Relaxed structures: In0.125Ga0.875P/In0.25Al0.375Ga0.375P on Al0.375Ga0.625P(001)

Each layer is strained to the substrate's lattice, and an alloy is one quasirandom cell.

Bulk In0.125Ga0.875P, strained in its (001) plane (In0.125Ga0.875P), relaxed in r2SCAN+rVV10:
{"group": "C2", "cell": {"a": 10.892, "b": 10.892, "c": 11.067, "beta": 90.0}, "sites": [["Ga", "4c", 0.1229, 0.3749, 0.8727], ["Ga", "4c", 0.123, 0.3751, 0.3772], ["Ga", "4c", 0.1247, 0.6227, 0.6225], ["Ga", "4c", 0.1249, 0.1275, 0.1281], ["Ga", "4c", 0.125, 0.1272, 0.6229], ["Ga", "4c", 0.1254, 0.6224, 0.1267], ["Ga", "4c", 0.1272, 0.8749, 0.3773], ["In", "4c", 0.127, 0.8756, 0.8729], ["P", "2a", 0, 0.25, 0], ["P", "2a", 0, 0.7376, 0], ["P", "2b", 0, 0.2519, 0.5], ["P", "2b", 0, 0.7499, 0.5], ["P", "4c", 0.0011, 0.499, 0.2521], ["P", "4c", 0.006, 0.0061, 0.2579], ["P", "4c", 0.2437, 0.2449, 0.26], ["P", "4c", 0.2444, 0.5062, 0.9918], ["P", "4c", 0.2491, 0.4992, 0.4978], ["P", "4c", 0.25, 0.2498, 0.75]]}

Bulk In0.25Al0.375Ga0.375P, strained in its (001) plane (6 Al, 6 Ga, 4 In and 16 P atoms), relaxed in r2SCAN+rVV10:
32
Lattice="7.7018 0 0 0 7.7018 0 0 0 11.3276" pbc="T T T"
Al 3.868 3.864 0.68
Al 7.685 3.866 0.676
Al 3.869 7.684 0.691
In 7.68 7.688 0.679
P 1.923 3.944 1.986
P 5.778 3.85 2.075
P 2.018 7.602 2.122
P 5.679 0.005 2.215
In 1.937 1.971 3.516
Al 5.763 1.977 3.523
Ga 1.94 5.72 3.512
Al 5.765 5.729 3.514
P 0.004 5.682 4.871
P 3.85 5.668 4.89
P 3.946 2.028 4.984
P 7.607 2.021 4.965
Ga 3.861 3.873 6.395
Ga 7.69 3.874 6.394
In 3.861 7.676 6.396
In 7.691 7.679 6.398
P 1.938 3.856 7.769
P 5.763 3.867 7.783
P 1.927 7.701 7.967
P 5.775 7.697 7.985
Ga 1.944 1.976 9.227
Al 5.757 1.977 9.228
Ga 1.945 5.729 9.228
Ga 5.759 5.729 9.222
P 7.691 5.668 10.531
P 3.852 1.936 10.645
P 7.7 2.036 10.552
P 3.866 5.762 10.621

A superlattice of the two layers (11 Al, 27 Ga, 10 In and 48 P atoms), relaxed in r2SCAN:
96
Lattice="7.7018 0 0 0 7.7018 0 0 0 33.5921" pbc="T T T"
Ga 0.009 3.903 0.648
In 0.011 7.664 0.642
Ga 3.843 3.89 0.697
Ga 3.839 7.658 0.675
P 5.79 3.974 2.002
P 1.916 3.86 2.067
P 5.689 7.58 2.077
P 2.009 7.701 2.142
Ga 1.94 1.944 3.471
In 5.771 1.944 3.452
Ga 1.936 5.764 3.476
Ga 5.763 5.758 3.504
P 0.006 5.777 4.845
P 0.092 1.925 4.91
P 3.765 1.935 4.925
P 3.843 5.763 4.862
Ga 0.019 3.865 6.235
Ga 3.834 3.863 6.234
Ga 0.019 7.688 6.235
Ga 3.834 7.687 6.237
P 5.778 0 7.586
P 1.939 3.863 7.592
P 5.764 3.851 7.566
P 1.925 7.691 7.611
Ga 1.94 1.939 8.942
Ga 5.762 1.939 8.941
Ga 1.938 5.764 8.943
Ga 5.761 5.763 8.94
P 3.847 1.917 10.334
P 0.003 2.016 10.266
P 0.011 5.691 10.251
P 3.836 5.784 10.317
Ga 0.024 3.864 11.705
Ga 3.834 3.861 11.671
In 0.024 7.696 11.724
Ga 3.828 7.689 11.709
P 5.76 3.924 12.997
P 1.954 3.847 13.099
P 5.674 7.622 13.116
P 2.027 0.005 13.216
Ga 1.975 1.954 14.535
In 5.735 1.957 14.537
Ga 1.968 5.747 14.516
Ga 5.737 5.74 14.469
P 7.681 5.687 15.781
P 0.101 2.009 15.925
P 3.878 5.758 15.921
P 3.755 1.922 16.069
Al 3.855 3.884 17.341
Al 7.701 3.893 17.287
In 7.694 7.653 17.339
Al 3.857 7.65 17.362
P 1.913 3.976 18.637
P 5.792 3.855 18.695
P 2.017 7.575 18.794
P 5.684 7.699 18.857
In 1.933 1.976 20.135
Al 5.767 1.981 20.148
Ga 1.937 5.715 20.189
Al 5.77 5.722 20.15
P 3.862 5.663 21.533
P 7.696 5.678 21.519
P 3.945 2.032 21.603
P 7.607 2.023 21.59
Ga 3.865 3.866 23.028
Ga 7.688 3.867 23.027
In 3.864 7.682 23.02
In 7.688 7.683 23.023
P 1.937 3.854 24.392
P 5.765 3.861 24.41
P 1.925 0 24.588
P 5.776 7.698 24.611
Ga 1.94 1.976 25.846
Al 5.761 1.977 25.848
Ga 1.94 5.729 25.848
Ga 5.761 5.727 25.841
P 3.854 1.939 27.247
P 7.698 2.047 27.175
P 7.688 5.661 27.16
P 3.865 5.761 27.228
Al 3.867 3.861 28.606
Al 7.678 3.864 28.644
Al 3.87 7.69 28.608
In 7.672 7.695 28.613
P 1.942 3.934 29.925
P 5.748 3.847 30.031
P 2.023 7.617 30.027
P 5.667 0.011 30.136
Ga 1.966 5.741 31.406
Al 5.737 5.747 31.441
In 1.967 1.958 31.455
Al 5.731 1.962 31.468
P 0.021 5.684 32.712
P 7.606 2.031 32.852
P 3.829 5.757 32.85
P 3.942 1.936 32.99
